Relaxed surfaces of NiAsS (P213)

Miller indices refer to the conventional cell with roughly a = 5.7 Å. A slab's termination, or an adsorbate's site, needn't be the most stable one. Unless it was free, the lattice is the bulk crystal's, which may come from another functional.

A (100) slab (8 As, 8 Ni and 8 S atoms, net moment 2.2 μB), relaxed in r2SCAN:
24
Lattice="5.6833 0 0 0 5.6833 0 0 0 23.849" pbc="T T F"
S 0.662 2.133 7.02
As 3.445 3.53 6.959
Ni 4.288 1.461 7.747
Ni 1.358 4.172 7.813
S 4.877 4.927 8.139
As 2.074 0.773 8.175
As 4.999 2.113 9.865
S 2.13 3.592 9.878
Ni 1.52 1.453 10.524
Ni 4.284 4.297 10.496
S 3.664 0.764 11.165
As 0.799 4.933 11.152
S 0.822 2.078 12.684
As 3.641 3.592 12.697
Ni 4.362 1.389 13.325
Ni 1.443 4.228 13.353
As 2.157 0.729 13.984
S 4.971 4.933 13.971
As 4.916 2.068 15.674
S 2.035 3.598 15.71
Ni 4.2 4.353 16.036
Ni 1.446 1.381 16.102
S 3.504 0.709 16.829
As 0.603 4.995 16.89

A (100) slab with H added as an adsorbate (16 As, 1 H, 16 Ni and 16 S atoms, net moment 5.2 μB), relaxed in r2SCAN with the first 24 atoms held:
49
Lattice="5.6833 5.6833 0 -5.6833 5.6833 0 0 0 23.849" pbc="T T F"
As -2.238 3.53 5.709
As 3.445 3.53 5.709
S 0.662 2.133 5.77
S 0.662 7.816 5.77
Ni -1.395 1.461 6.497
Ni -1.395 7.144 6.497
Ni 1.358 4.172 6.563
Ni 1.358 9.856 6.563
S -0.807 4.927 6.889
S 4.877 4.927 6.889
As -3.609 6.457 6.925
As 2.074 6.457 6.925
As -0.685 2.113 8.615
S -3.554 3.592 8.628
S 2.13 3.592 8.628
As -0.685 7.796 8.615
Ni -1.399 4.297 9.246
Ni 4.284 4.297 9.246
Ni -4.163 7.136 9.274
Ni 1.52 7.136 9.274
As -4.884 4.933 9.902
As 0.799 4.933 9.902
S -2.019 6.447 9.915
S 3.664 6.447 9.915
S 0.836 2.079 11.444
S 0.834 7.756 11.448
As -2.031 9.271 11.444
As -2.032 3.596 11.451
Ni -1.308 1.39 12.08
Ni -4.238 4.239 12.109
Ni 1.455 4.227 12.1
Ni -1.312 7.065 12.078
S -0.699 4.929 12.728
As -3.508 6.419 12.737
As 2.173 6.404 12.741
S -0.7 10.609 12.707
As -0.744 2.077 14.441
As -0.756 7.738 14.44
S 2.06 3.583 14.499
S 2.096 9.241 14.483
Ni -1.456 4.345 14.806
Ni 4.183 4.311 14.848
Ni -4.193 7.087 14.894
Ni 1.469 7.051 14.871
As 0.635 10.669 15.537
S -2.151 6.389 15.62
S 3.519 6.383 15.605
As 0.623 4.987 15.668
H -4.637 4.65 16.963

A (100) slab with H added as an adsorbate (16 As, 1 H, 16 Ni and 16 S atoms, net moment 3.6 μB), relaxed in r2SCAN with the first 24 atoms held:
49
Lattice="5.6833 5.6833 0 -5.6833 5.6833 0 0 0 23.849" pbc="T T F"
As -2.238 3.53 5.709
As 3.445 3.53 5.709
S 0.662 2.133 5.77
S 0.662 7.816 5.77
Ni -1.395 1.461 6.497
Ni -1.395 7.144 6.497
Ni 1.358 4.172 6.563
Ni 1.358 9.856 6.563
S -0.807 4.927 6.889
S 4.877 4.927 6.889
As -3.609 6.457 6.925
As 2.074 6.457 6.925
As -0.685 2.113 8.615
S -3.554 3.592 8.628
S 2.13 3.592 8.628
As -0.685 7.796 8.615
Ni -1.399 4.297 9.246
Ni 4.284 4.297 9.246
Ni -4.163 7.136 9.274
Ni 1.52 7.136 9.274
As -4.884 4.933 9.902
As 0.799 4.933 9.902
S -2.019 6.447 9.915
S 3.664 6.447 9.915
S 0.827 2.081 11.43
As -2.042 3.594 11.447
S 0.825 7.763 11.433
As -2.043 9.274 11.439
Ni -1.32 1.393 12.083
Ni 1.448 4.23 12.1
Ni -1.323 7.075 12.06
Ni 1.438 9.915 12.12
S -0.711 4.943 12.717
As -3.522 6.42 12.73
As 2.159 6.417 12.735
S -0.727 10.612 12.74
As -0.745 2.085 14.412
S 2.051 3.618 14.417
As -0.745 7.741 14.405
S 2.055 9.298 14.458
Ni 4.278 4.328 14.85
Ni -1.452 4.371 14.791
Ni -4.207 7.095 14.846
Ni 1.475 7.082 14.865
As 0.641 4.998 15.634
S -2.151 6.419 15.597
S 3.542 6.43 15.594
As -4.989 5.025 15.693
H -1.492 9.477 16.187

A (100) slab with CO added as an adsorbate (16 As, 1 C, 16 Ni, 1 O and 16 S atoms, net moment 4.1 μB), relaxed in r2SCAN with the first 24 atoms held:
50
Lattice="5.6833 5.6833 0 -5.6833 5.6833 0 0 0 23.849" pbc="T T F"
As -2.238 3.53 5.709
As 3.445 3.53 5.709
S 0.662 2.133 5.77
S 0.662 7.816 5.77
Ni -1.395 1.461 6.497
Ni -1.395 7.144 6.497
Ni 1.358 4.172 6.563
Ni 1.358 9.856 6.563
S -0.807 4.927 6.889
S 4.877 4.927 6.889
As -3.609 6.457 6.925
As 2.074 6.457 6.925
As -0.685 2.113 8.615
S -3.554 3.592 8.628
S 2.13 3.592 8.628
As -0.685 7.796 8.615
Ni -1.399 4.297 9.246
Ni 4.284 4.297 9.246
Ni -4.163 7.136 9.274
Ni 1.52 7.136 9.274
As -4.884 4.933 9.902
As 0.799 4.933 9.902
S -2.019 6.447 9.915
S 3.664 6.447 9.915
As -2.018 3.595 11.444
S 0.829 7.766 11.432
As -2.022 9.287 11.437
S 0.85 2.069 11.468
Ni -1.308 1.389 12.053
Ni -4.233 4.232 12.124
Ni 1.463 4.235 12.09
Ni -1.318 7.082 12.101
S -0.682 4.925 12.713
As 2.173 6.418 12.724
S -0.699 10.622 12.714
As -3.536 6.438 12.815
As -0.783 2.076 14.373
S 2.092 3.656 14.395
As -0.729 7.757 14.435
S 2.081 9.266 14.425
Ni -1.437 4.341 14.772
Ni 4.236 4.35 14.785
Ni 1.489 7.066 14.85
Ni -4.209 7.104 15.029
As 0.645 5.001 15.626
S -2.049 6.35 15.631
S 3.554 6.4 15.604
As 0.623 10.502 15.686
C 1.124 1.832 16.753
O 0.959 2.045 17.856
